Relaxed structures: Fm-3m Li2S(110) on I-42d CuInS2(110)

2 cells of Li2S(110) on 1 of CuInS2(110), with [1-12] along [1-11]; the film is strained by −1.9% and −2.9% in the plane and +1.1% along its normal. The learned potential PET-MAD placed the film on the substrate, for up to three pairs of terminations. DFT then relaxed up to 6 Å on each side of the interface, with the rest of the substrate held and the rest of the film rigid, and the same atoms of each slab alone.

The interface (12 Cu, 12 In, 36 Li and 42 S atoms), relaxed in r2SCAN+rVV10:
102
Lattice="6.7768 0 0 -2.3177 6.3681 0 0 0 53.76" pbc="T T F"
S 1.046 3.769 7.042
S 5.702 0.843 7.166
Cu -0.854 2.984 7.842
In 1.35 5.997 7.774
Cu 2.058 3.312 9.024
S 4.342 3.916 9.111
In 0.067 0.03 9.191
S 2.329 0.976 9.331
S 1.138 4.064 11.016
In 5.593 3.179 11.125
Cu 1.089 6.367 11.125
S 5.591 0.704 11.251
S 2.187 0.704 12.962
Cu 0 0 13.075
In 2.23 3.184 13.075
S 4.546 4.072 13.188
S 5.705 0.888 14.906
In 3.388 0 15.019
Cu -1.159 3.184 15.019
S 1.028 3.888 15.131
S 4.416 3.888 16.849
In 0 0 16.962
Cu 2.23 3.184 16.962
S 2.316 0.888 17.075
S 1.157 4.072 18.793
Cu 3.388 0 18.906
In -1.159 3.184 18.906
S 5.575 0.704 19.018
S 2.187 0.704 20.736
Cu 0 0 20.849
In 2.23 3.184 20.849
S 4.546 4.072 20.962
S 5.705 0.888 22.68
In 3.388 0 22.793
Cu -1.159 3.184 22.793
S 1.028 3.888 22.905
S 4.407 3.896 24.605
In 6.769 0.01 24.748
Cu 2.234 3.169 24.718
S 2.314 0.885 24.853
S 1.154 4.119 26.511
In -1.122 3.167 26.606
Cu 3.371 0.043 26.719
S 5.564 0.709 26.81
In 2.263 3.068 28.431
S 2.205 0.649 28.597
S 4.534 4.07 28.641
Cu 6.756 0.037 28.658
Li 1.237 6.288 30.429
Li -1.043 3.03 30.498
S 1.275 3.828 30.638
S 5.789 0.675 30.699
Li 1.235 1.368 30.709
Li 3.515 4.733 30.771
S 2.436 0.631 32.656
Li 4.689 1.428 32.654
Li 2.417 3.012 32.667
S 4.669 3.83 32.655
Li 0.133 4.631 32.659
Li -2.155 6.242 32.692
S 5.815 0.645 34.7
Li 1.307 1.426 34.68
Li -0.994 3.039 34.679
S 1.273 3.825 34.672
Li 3.537 4.616 34.679
Li 1.237 6.224 34.679
S 2.429 0.642 36.709
Li 4.695 1.429 36.711
Li 2.396 3.039 36.71
S 4.659 3.827 36.709
Li 0.147 4.613 36.711
Li -2.151 6.223 36.71
S 5.818 0.642 38.732
Li 1.306 1.429 38.733
Li -0.992 3.039 38.732
S 1.27 3.827 38.732
Li 3.536 4.613 38.733
Li 1.237 6.223 38.732
S 2.429 0.642 40.754
Li 4.695 1.429 40.755
Li 2.396 3.039 40.755
S 4.659 3.827 40.754
Li 0.147 4.613 40.755
Li -2.151 6.223 40.755
S 5.819 0.643 42.749
S 1.272 3.827 42.749
Li 1.305 1.431 42.767
Li -0.99 3.038 42.764
Li 3.535 4.615 42.767
Li 1.24 6.222 42.764
S 2.431 0.643 44.81
Li 4.708 1.42 44.773
Li 2.382 3.05 44.776
S 4.66 3.827 44.81
Li 0.161 4.604 44.773
Li -2.166 6.234 44.776
Li 1.198 1.509 46.711
Li -0.875 2.961 46.705
Li 3.427 4.693 46.711
Li 1.354 6.145 46.705
S 5.821 0.644 46.776
S 1.274 3.828 46.776

The strained slab of Fm-3m Li2S(110) alone (36 Li and 18 S atoms), relaxed in r2SCAN+rVV10:
54
Lattice="6.7768 0 0 -2.3177 6.3681 0 0 0 30.24" pbc="T T F"
S 5.817 0.643 7.077
Li 1.193 1.508 7.141
Li -0.88 2.96 7.147
S 1.27 3.827 7.077
Li 3.423 4.692 7.141
Li 1.35 6.144 7.147
S 2.427 0.642 9.042
S 4.656 3.826 9.042
Li 4.705 1.419 9.079
Li 2.379 3.049 9.078
Li 0.158 4.603 9.079
Li -2.168 6.233 9.078
S 5.814 0.642 11.104
Li 1.3 1.429 11.086
Li -0.995 3.037 11.088
S 1.267 3.826 11.104
Li 3.53 4.613 11.086
Li 1.235 6.221 11.088
S 2.425 0.641 13.097
Li 4.69 1.428 13.098
Li 2.392 3.038 13.098
S 4.654 3.825 13.097
Li 0.143 4.612 13.098
Li -2.156 6.222 13.098
S 5.813 0.641 15.12
Li 1.302 1.428 15.121
Li -0.997 3.038 15.12
S 1.266 3.825 15.12
Li 3.531 4.612 15.121
Li 1.233 6.222 15.12
S 2.425 0.641 17.142
Li 4.69 1.428 17.143
Li 2.392 3.038 17.142
S 4.654 3.825 17.142
Li 0.143 4.612 17.143
Li -2.156 6.222 17.142
S 5.814 0.642 19.136
S 1.267 3.826 19.136
Li 1.301 1.429 19.154
Li -0.994 3.036 19.152
Li 3.53 4.614 19.154
Li 1.235 6.221 19.152
S 2.426 0.642 21.198
Li 4.704 1.419 21.161
Li 2.377 3.049 21.163
S 4.656 3.826 21.198
Li 0.156 4.603 21.161
Li -2.17 6.233 21.163
Li 1.193 1.508 23.099
Li -0.88 2.959 23.093
Li 3.423 4.692 23.099
Li 1.35 6.144 23.093
S 5.817 0.643 23.163
S 1.27 3.827 23.163
